Relaxed point defects in Ca7Mg10Al16Te40 (R3)

Each is one defect in a periodic cell, named by the atoms that it adds and removes. Nearby atoms may have rearranged, and its site needn't be the most stable one. Unless it was free, the lattice is the bulk crystal's, which may come from another functional.

One Al vacancy (Al15Ca7Mg10Te40), relaxed in r2SCAN:
72
Lattice="7.4441 12.8936 0 7.4441 -12.8936 0 0 34.3829 -12.3167" pbc="T T T"
Te 7.444 30.085 -11.922
Ca 7.444 38.681 -11.857
Te 8.592 25.7 -11.496
Te 3.073 31.284 -11.496
Te 10.668 33.271 -11.496
Te 7.444 21.489 -11.252
Te 6.612 17.675 -10.285
Te 11.163 22.676 -10.285
Te 4.557 24.117 -10.285
Al 5.5 20.045 -10.086
Al 9.667 20.528 -10.086
Al 7.165 23.896 -10.086
Al 4.451 26.731 -10.06
Al 11.845 29.17 -10.06
Al 6.036 34.354 -10.06
Te 12.448 26.702 -9.292
Te 2.013 27.443 -9.292
Te 7.872 36.11 -9.292
Ca 11.167 17.214 -8.461
Ca 1.88 20.403 -8.461
Ca 9.285 26.852 -8.461
Te 6.155 27.947 -8.523
Te 9.94 30.038 -8.523
Te 6.237 32.27 -8.523
Te 9.319 19.633 -7.698
Te 4.899 20.794 -7.698
Te 8.114 24.041 -7.698
Mg 4.484 18.2 -6.825
Mg 11.773 20.57 -6.825
Mg 6.076 25.698 -6.825
Al 7.046 10.462 -6.732
Al 9.748 13.765 -6.732
Al 5.537 14.454 -6.732
Te 6.803 16.692 -6.565
Te 11.919 23.333 -6.565
Te 3.61 24.443 -6.565
Te 7.444 12.894 -5.697
Te 8.471 8.606 -5.376
Te 3.218 14.148 -5.376
Te 10.644 15.926 -5.376
Te 7.444 4.298 -5.159
Te 6.777 0.512 -4.167
Te 11.056 5.613 -4.167
Te 4.499 6.768 -4.167
Al 5.546 2.781 -4.037
Al 9.707 3.413 -4.037
Al 7.079 6.7 -4.037
Mg 4.48 9.506 -3.946
Mg 11.86 12.02 -3.946
Mg 5.993 17.155 -3.946
Te 12.292 9.401 -2.937
Te 1.995 10.441 -2.937
Te 8.045 18.839 -2.937
Mg 7.444 -4.298 -2.636
Ca 9.161 9.757 -2.296
Te 6.204 10.812 -2.253
Te 9.867 12.861 -2.253
Ca 3.869 12.975 -2.296
Te 6.261 15.008 -2.253
Ca 9.302 15.949 -2.296
Te 9.33 2.531 -1.552
Te 4.971 3.548 -1.552
Te 8.031 6.815 -1.552
Mg 4.444 0.945 -0.687
Mg 11.848 3.376 -0.687
Mg 6.041 8.573 -0.687
Al 7.156 -6.882 -0.449
Al 9.826 -3.256 -0.449
Al 5.351 -2.756 -0.449
Te 4.549 -6.778 -0.253
Te 11.039 -5.565 -0.253
Te 6.744 -0.551 -0.253
